Relaxed structures from a DFT study of randomly placed W vacancies in W2N (I41/amd); 6.2 per 100 lattice sites, or 9% of the W sites

They can include metastable forms, forms that only their symmetry keeps from distorting, and reference structures, such as a clean host or a free molecule. Many lattices were held, and may come from another functional. Learned potentials proposed many of the starting structures, and made any amorphous part.

A periodic cell (64 N and 116 W atoms), relaxed in PBEsol with the lattice free:
180
Lattice="-6.3077 -10.521 -3.9497 10.497 -6.3117 -3.9267 2.1129 -6.2987 11.7947" pbc="T T T"
W 2.094 -14.73 -6.066
W 4.217 -16.83 -5.88
N 4.208 -14.714 -5.872
W 4.199 -12.639 -5.748
W 2.099 -12.623 -4.073
N 2.064 -14.738 -3.952
W -2.104 -12.622 -4.024
N -2.081 -10.52 -4.012
N 2.089 -10.515 -3.963
N 6.307 -10.506 -3.965
W 6.301 -12.623 -3.921
W -4.197 -10.557 -3.866
N 6.287 -14.761 -3.844
W 4.192 -14.721 -3.757
W 4.217 -10.579 -3.781
W -0.046 -14.709 -3.66
W -0.027 -10.606 -3.75
W 8.389 -10.595 -3.693
N -2.108 -8.394 -2.153
N 6.291 -8.427 -2.153
W 4.226 -16.824 -2.078
W -4.215 -12.619 -2.08
W 8.297 -8.454 -2.063
W -4.132 -8.386 -2.07
W -0.086 -8.413 -2.065
W 4.297 -8.448 -2.067
W 4.195 -4.167 -2.111
N 2.105 -16.839 -2.044
N 6.318 -16.809 -1.986
W -0.019 -12.637 -2.029
N 2.081 -12.616 -1.977
W 4.21 -12.628 -2.03
W 8.393 -12.631 -1.969
W -2.171 -10.486 -1.971
N 2.08 -8.409 -2.025
W 6.295 -6.292 -1.957
N 2.088 -4.217 -1.978
N -2.122 -12.637 -1.936
W 6.281 -10.589 -1.905
W -2.093 -6.301 -1.905
W 2.122 -14.751 -1.824
N 6.287 -12.632 -1.77
W 2.149 -10.489 -1.845
W 2.055 -6.323 -1.784
N 6.298 -4.2 -1.823
W 6.351 -14.666 -1.695
W 4.23 -18.946 -0.157
W -4.165 -10.53 -0.171
W 4.184 -6.334 -0.161
W 8.429 -6.325 -0.179
W 4.121 -14.702 -0.075
W 4.107 -10.555 -0.125
W -0.044 -6.305 -0.117
W 0.037 -2.026 -0.095
N 4.207 -16.836 -0.008
N -4.181 -12.637 0.001
N -0.047 -12.561 -0.003
N 4.152 -12.621 0.009
N 8.425 -12.609 0.048
W 8.462 -10.543 -0.032
W -2.1 -8.35 0.004
N -0.015 -8.415 0.006
N 4.186 -8.439 0.019
W 6.313 -8.403 0.01
N 8.435 -8.411 0.014
N 4.192 -4.25 -0.013
N -0.005 -4.172 0.006
W 2.072 -16.805 0.058
W 6.387 -16.85 0.123
W 2.006 -12.626 0.121
W -2.064 -12.548 0.141
W 2.057 -8.453 0.079
W 10.54 -8.386 0.18
W 2.112 -4.111 0.178
W 1.988 -14.758 1.826
W -2.086 -14.741 1.842
N -0.045 -14.727 1.795
W 6.298 -14.747 1.812
N -0.011 -10.502 1.836
W 6.327 -18.994 1.874
N 4.168 -18.932 1.91
W 2.017 -10.496 1.903
N 4.205 -10.521 1.943
W 6.344 -10.481 1.899
W 10.549 -10.54 1.916
W 6.296 -6.352 1.854
N 0.041 -6.309 1.949
N 4.147 -6.315 1.909
W -0.061 -16.828 1.991
N 4.153 -14.74 2.02
N 8.337 -14.616 2.02
W -0.02 -12.605 2
W -2.064 -10.481 1.979
N -0.015 -2.135 2.009
W 4.264 -16.842 2.066
W -4.206 -12.665 2.064
W 4.232 -12.638 2.068
W 8.401 -12.534 2.088
N 8.428 -10.478 2.112
W 8.376 -8.453 2.118
W -0.013 -8.403 2.068
W 4.216 -8.405 2.097
W -0.054 -4.243 2.121
W 4.207 -4.238 2.126
W 6.287 -21.111 3.79
N 2.111 -18.918 3.77
W 2.094 -16.882 3.804
W 6.293 -16.803 3.76
W -2.1 -12.605 3.837
W 2.109 -12.627 3.755
W 6.265 -12.591 3.779
W 10.53 -12.633 3.833
W 2.098 -8.391 3.77
W 6.219 -8.442 3.781
N 2.132 -14.725 3.923
N 6.314 -14.71 3.94
N 2.125 -6.311 3.925
N 6.308 -6.349 3.909
W 4.205 -18.912 3.963
N 6.329 -18.915 3.965
W 0.004 -14.753 3.955
W -4.177 -14.684 3.996
N -2.083 -14.734 3.978
W 8.427 -14.67 4.027
W -0.062 -10.634 3.952
N 2.021 -10.523 3.998
W 4.181 -10.512 4.017
N 6.292 -10.529 3.963
N 10.496 -10.512 3.961
W -2.027 -8.396 3.968
W 4.137 -6.38 3.958
W 0.116 -6.312 3.99
W 4.213 -14.689 4.121
N -2.078 -10.514 4.143
W 0.016 -16.879 5.719
W 4.244 -16.819 5.723
W 8.42 -16.813 5.733
W 8.412 -12.65 5.675
W -0.035 -12.728 5.782
W 4.187 -12.585 5.782
W 4.199 -8.413 5.806
N 6.385 -8.424 5.844
N 2.127 -4.205 5.815
W 2.108 -18.926 5.91
N -2.072 -16.844 5.857
N 2.132 -16.789 5.915
N 6.341 -16.806 5.894
W 10.51 -14.677 5.891
N -2.09 -12.652 5.878
N 2.064 -12.564 5.862
N 6.314 -12.594 5.899
N 10.492 -12.589 5.894
N 2.077 -8.381 5.869
W 2.149 -14.703 6.029
W 6.273 -10.479 6.027
W 10.557 -10.499 6.014
W 2.163 -6.287 6.005
W -2.084 -14.755 6.067
W 6.281 -14.699 6.063
W 2.151 -10.433 6.063
W 4.202 -14.713 7.685
W 4.222 -10.514 7.719
N -0.025 -8.388 7.659
W 4.235 -6.311 7.726
N 8.408 -12.609 7.776
N 0.008 -12.549 7.841
W 8.419 -10.469 7.84
N 4.216 -12.621 7.889
W 10.502 -12.589 7.928
W -2.061 -12.519 7.933
W 0.094 -10.44 7.875
W 2.041 -8.395 7.94
N 4.174 -8.398 7.9
W 6.335 -8.37 7.89
W 2.075 -12.572 7.972
W 6.343 -12.557 7.995
W 2.102 -10.49 9.696
N 0.003 -10.459 9.971
W 4.266 -8.406 9.998
N 2.116 -6.301 11.645

A periodic cell (64 N and 116 W atoms), relaxed in PBEsol with the lattice free:
180
Lattice="-8.3968 -4.2186 7.8699 -8.3978 4.2195 -7.8712 0.0004 -12.6346 -7.8584" pbc="T T T"
N -8.391 -6.305 -13.76
W -8.395 -8.412 -13.694
W -10.494 -8.376 -11.872
W -6.335 -8.418 -11.934
N -10.507 -10.504 -11.784
N -6.325 -6.271 -11.792
W -4.208 -10.544 -11.66
W -8.477 -6.259 -11.691
W -8.397 -2.077 -11.713
W -8.434 -10.459 -11.644
W -12.576 -10.413 -11.63
N -10.505 -6.283 -11.599
W -4.212 -8.379 -9.988
W -8.399 -4.153 -10.023
W -8.393 0.019 -10.036
W -8.454 -8.433 -9.908
N -6.318 -8.414 -9.851
N -6.291 -4.191 -9.889
W -12.567 -8.431 -9.779
N -10.515 -8.386 -9.812
N -10.475 -4.204 -9.817
W -10.503 -10.534 -9.737
W -6.345 -10.528 -9.666
W -6.312 -6.309 -9.698
W -4.212 -10.531 -8.058
W -4.236 -6.288 -7.962
N -8.416 0.001 -7.962
W -8.416 2.126 -7.957
W -12.598 -10.524 -7.911
W -8.444 -10.472 -7.911
N -4.187 -8.429 -7.896
W -8.375 -6.334 -7.945
N -12.511 -4.156 -7.884
N -8.38 -4.198 -7.93
N -8.456 -8.414 -7.795
W -6.353 -8.385 -7.754
W -6.324 -4.278 -7.754
W -14.69 -12.664 -7.743
W -6.315 -12.667 -7.738
W -2.099 -12.665 -7.65
W -10.593 -8.455 -7.695
W -14.581 -8.441 -7.704
W -2.034 -8.367 -7.662
W -10.473 -4.186 -7.741
W -6.328 0.042 -7.746
W -10.47 0.053 -7.715
N -12.583 -8.4 -7.646
W -6.345 -10.564 -6.095
W -10.419 -2.129 -6.069
N -8.399 -2.117 -6.079
W -14.688 -10.598 -6.011
W -10.504 -10.606 -6.04
N -4.23 -10.502 -5.967
W -14.599 -6.299 -5.955
N -12.584 -6.292 -6.031
W -10.523 -6.26 -5.95
W -6.416 -6.286 -5.991
W -2.065 -6.26 -6.014
W -10.499 2.108 -6.003
W -6.287 2.068 -5.999
N -12.597 -10.569 -5.883
N -8.41 -10.507 -5.856
W -2.082 -10.541 -5.889
N -8.434 -6.32 -5.889
N -4.21 -6.294 -5.865
W -12.569 -4.232 -5.863
W -8.404 -4.244 -5.898
N -12.557 -2.074 -5.938
W -6.377 -2.129 -5.896
W -8.338 -0.045 -5.904
N -8.4 2.055 -5.856
W -4.197 -12.609 -5.767
W -4.168 -8.394 -5.786
W -4.272 -4.107 -5.803
N -4.204 -2.129 -5.774
W -12.575 -12.653 -5.742
W -8.419 -12.621 -5.744
W -14.713 -8.392 -4.177
W -10.538 -8.425 -4.157
W -14.641 -4.2 -4.106
W -2.05 -4.06 -4.083
W -6.329 -0.043 -4.08
W -10.482 -12.658 -4.024
W -6.287 -12.614 -4.049
N -6.277 -10.487 -4.03
W -2.125 -8.419 -4.004
W -10.557 -4.246 -4.023
W -6.327 -4.245 -4.05
N -10.492 -2.11 -3.986
N -6.281 -14.731 -3.889
N -10.479 -10.515 -3.922
W -4.134 -10.457 -3.855
W -6.211 -8.41 -3.89
N -10.445 -6.363 -3.917
W -12.591 -6.293 -3.882
N -6.327 -6.332 -3.926
N -2.089 -6.28 -3.934
W -8.423 -2.195 -3.927
N -14.642 -2.096 -3.912
N -6.298 -2.121 -3.877
N -6.326 2.094 -3.904
W -8.397 -14.749 -3.813
W -12.594 -10.491 -3.83
W -8.381 -10.506 -3.766
N -14.701 -6.301 -3.84
W -4.189 -6.336 -3.768
W -12.548 -2.188 -3.848
W -12.591 -8.402 -2.213
N -10.498 -0.023 -2.195
W -12.565 -4.254 -2.055
W -4.22 -4.245 -2.135
W -12.498 -0.023 -2.067
W -8.5 0.01 -2.067
W -4.21 0.019 -2.129
W -8.377 -12.603 -2.047
N -6.28 -12.608 -1.967
W -8.395 -8.486 -2.03
N -10.498 -8.41 -2.009
W -4.18 -8.373 -2.047
N -14.703 -4.24 -1.988
W -8.432 -4.18 -2.022
N -6.312 -4.243 -1.967
N -2.099 -4.205 -1.981
W -2.096 -2.099 -1.974
N -14.674 0.005 -1.982
N -6.322 -0.017 -1.976
N -10.509 -12.623 -1.911
W -6.359 -10.473 -1.932
W -2.145 -6.309 -1.853
N -10.503 -4.236 -1.884
W -10.494 -2.173 -1.937
W -6.331 -2.12 -1.85
N -2.095 0.009 -1.87
W -10.491 -14.725 -1.829
W -6.266 -14.731 -1.788
W -10.504 -10.516 -1.793
W -6.319 -6.424 -1.823
W -14.611 -6.33 -1.75
W -10.476 -6.29 -1.847
W -14.684 -2.113 -1.83
N -6.267 -8.462 -1.743
W -8.414 -6.329 -0.177
W -4.152 -6.309 -0.16
W -8.35 -2.164 -0.157
W -4.195 -2.103 -0.161
W -8.377 -14.681 -0.056
W -8.41 -10.526 -0.086
N -12.597 -8.419 -0.064
W -12.626 -6.316 -0.052
W -12.649 -2.172 -0.11
N -8.417 -16.809 -0.047
N -8.389 -8.399 0.031
N -12.57 -4.244 0.032
N -8.424 -4.241 0.048
N -4.171 -4.185 -0.034
W -10.503 -0.066 -0.023
N -12.61 -0.041 0.024
N -8.404 -0.032 0.017
N -4.187 0.003 -0.016
N -8.341 -12.599 0.066
W -10.477 -8.494 0.125
W -6.286 -4.206 0.127
W -10.505 -2.024 1.848
N -8.409 -6.306 1.913
W -6.284 -6.247 1.863
N -8.426 -2.137 1.946
W -6.308 -2.14 1.86
N -8.359 -10.499 1.95
N -12.573 -2.193 1.979
N -4.198 -2.105 1.983
W -8.335 -8.398 2.084
W -12.645 -4.378 2.118
W -8.343 -4.25 2.114
W -4.26 -4.209 2.075
N -10.489 -6.314 3.738
W -6.296 -4.221 3.778
W -10.479 -4.346 3.889
N -10.505 -2.151 3.944
W -8.377 -6.342 3.973
W -8.389 -4.228 5.733

A periodic cell (64 N and 116 W atoms), relaxed in PBEsol with the lattice free:
180
Lattice="-6.3102 -10.5443 -3.9634 12.5869 -4.2008 0.0092 -2.0894 -6.2997 11.7945" pbc="T T T"
W 4.144 -12.6 -2.076
W -4.19 -8.388 -2.1
W 4.173 -8.405 -2.096
N -2.085 -12.652 -1.953
N 2.029 -12.623 -2
N -2.043 -8.444 -1.968
W 6.267 -14.712 -1.874
N 6.257 -12.608 -1.906
W -2.144 -10.507 -1.852
W 2.086 -10.468 -1.921
W 6.252 -10.511 -1.866
N 2.03 -8.41 -1.921
N 6.299 -8.392 -1.862
W -0.024 -12.52 -1.781
W -2.11 -6.339 -1.844
W 4.122 -14.709 -0.214
W -4.214 -10.554 -0.18
W 4.128 -10.522 -0.179
W 8.388 -10.533 -0.129
W -0.035 -6.309 -0.117
W 4.137 -6.307 -0.124
W 8.416 -6.285 -0.129
W 4.166 -2.156 -0.103
W 0.001 -2.106 -0.102
N -4.162 -12.644 0.021
N 4.139 -12.602 0.041
N -4.2 -8.441 0
N -0.007 -8.369 0.002
N 4.164 -8.411 0.015
N 8.37 -8.409 -0.028
N -0.001 -4.201 -0.034
N 4.209 -4.229 0.015
N 8.346 -4.19 -0.001
W -6.319 -12.561 0.113
W -1.909 -12.557 0.142
W 1.922 -12.573 0.102
W 1.993 -8.355 0.13
W -2.016 -8.319 0.097
W 6.272 -12.604 0.195
W 6.279 -8.401 0.217
W -2.114 -4.216 0.18
W 2.107 -4.175 0.232
W 10.443 -4.221 0.202
N 0.006 -12.555 0.257
N -0.029 -14.769 1.674
W -1.987 -14.791 1.808
W 1.937 -14.761 1.827
N -0.015 -10.452 1.77
N 4.127 -14.713 1.87
N -4.156 -10.528 1.905
N 4.11 -10.541 1.902
W 6.236 -10.529 1.872
W -1.982 -10.446 1.885
W 1.948 -10.445 1.873
W 6.266 -6.42 1.904
W -2.098 -6.303 1.858
N -0.02 -6.271 1.94
N 4.177 -6.306 1.943
W 10.478 -6.303 1.889
W 2.113 -2.109 1.904
W 6.267 -14.698 1.981
N 8.364 -10.529 1.956
N 8.355 -6.287 1.967
N -0.006 -2.086 1.986
W 4.161 -16.833 2.057
W -4.158 -12.655 2.099
W -4.284 -8.44 2.11
W -0.026 -8.374 2.077
W 4.194 -8.424 2.123
W 8.329 -8.41 2.076
W 0.031 -4.208 2.086
W 4.225 -4.229 2.119
W 8.38 -4.177 2.085
W 4.139 -12.636 2.182
W -2.14 -12.654 3.727
W 2.117 -4.26 3.743
W 2.077 -16.832 3.792
W 0.025 -14.658 3.771
W -6.272 -12.613 3.834
W 1.956 -12.63 3.818
W 6.284 -8.426 3.815
W 2.046 -8.328 3.792
N 2.089 -6.294 3.816
N -2.033 -14.765 3.921
W 4.252 -14.837 3.935
N 2.121 -14.739 3.928
W 6.285 -12.651 3.889
N -2.107 -10.582 3.928
W -0.03 -10.495 3.883
N -2.107 -6.296 3.899
N -6.272 -14.762 3.989
W -4.186 -14.763 3.986
W -4.246 -10.602 3.991
N 6.298 -10.552 3.966
N 2.068 -10.516 3.957
W 4.18 -10.469 3.996
W 8.471 -10.513 4.038
W -0.031 -6.284 3.974
W 4.205 -6.344 3.979
N 6.308 -6.345 3.96
N 10.493 -6.247 3.961
N 6.283 -14.729 4.137
W 8.39 -6.31 4.059
W -4.168 -16.851 5.745
W 4.202 -16.897 5.744
N -2.052 -8.455 5.703
W 4.183 -8.45 5.732
N 10.489 -8.392 5.75
N -2.059 -16.838 5.781
W -4.182 -12.739 5.755
N -2.068 -12.675 5.813
N 2.123 -12.65 5.837
W 8.493 -12.576 5.845
W -0.04 -8.488 5.797
W 8.471 -8.408 5.8
W -0.065 -4.179 5.847
N 2.087 -16.803 5.866
N -6.288 -12.664 5.881
N 6.39 -12.593 5.888
N 2.097 -8.462 5.897
N 6.293 -8.415 5.92
W -2.076 -6.32 5.9
W 2.129 -6.313 5.949
N 2.113 -4.189 5.857
W 2.141 -18.9 6.039
W -2.157 -14.76 6.031
W 2.082 -14.688 6.027
W -2.085 -10.565 5.962
W 2.085 -10.599 6.023
W 6.303 -6.313 6.017
W -6.244 -14.754 6.08
W 6.396 -10.515 6.052
W 0.017 -18.936 7.682
N 4.213 -12.66 7.673
W -0.01 -10.596 7.739
W -4.089 -10.544 7.709
W 0.009 -6.321 7.71
W 4.191 -6.325 7.694
W 4.201 -18.937 7.789
W -2.057 -16.977 7.842
N -4.163 -16.87 7.843
N -0.02 -16.825 7.755
N 4.184 -16.789 7.837
W -4.147 -14.76 7.75
W -0.024 -14.736 7.782
W 4.092 -14.673 7.837
N 0.005 -12.664 7.754
W 4.221 -10.63 7.787
W 8.388 -10.517 7.772
W -2.065 -8.43 7.85
N 4.213 -8.434 7.83
W 2.02 -16.821 7.927
N -4.178 -12.643 7.855
W -2.047 -12.569 7.864
W 2.083 -12.629 7.86
W 6.298 -12.621 7.885
N 8.402 -12.644 7.927
N 0.027 -8.433 7.925
N 8.389 -8.405 7.906
W 10.517 -8.414 7.889
W -6.263 -16.861 8.004
W 6.293 -16.815 7.956
W 6.295 -8.474 8.027
W 2.103 -8.394 7.985
W 6.301 -14.744 9.644
W -2.102 -10.545 9.637
W 6.256 -10.553 9.73
W 2.138 -10.529 9.736
W -2.082 -6.317 9.668
W 4.165 -12.59 9.835
N -4.192 -10.506 9.834
N 0.003 -6.331 9.84
W 0.034 -12.633 9.901
N -0.007 -10.513 9.873
N 4.199 -10.499 9.896
N 8.4 -10.487 9.885
W 4.176 -8.422 9.941
W 8.402 -12.59 10.004
W 0.031 -8.441 10.035
N -2.079 -6.291 11.77
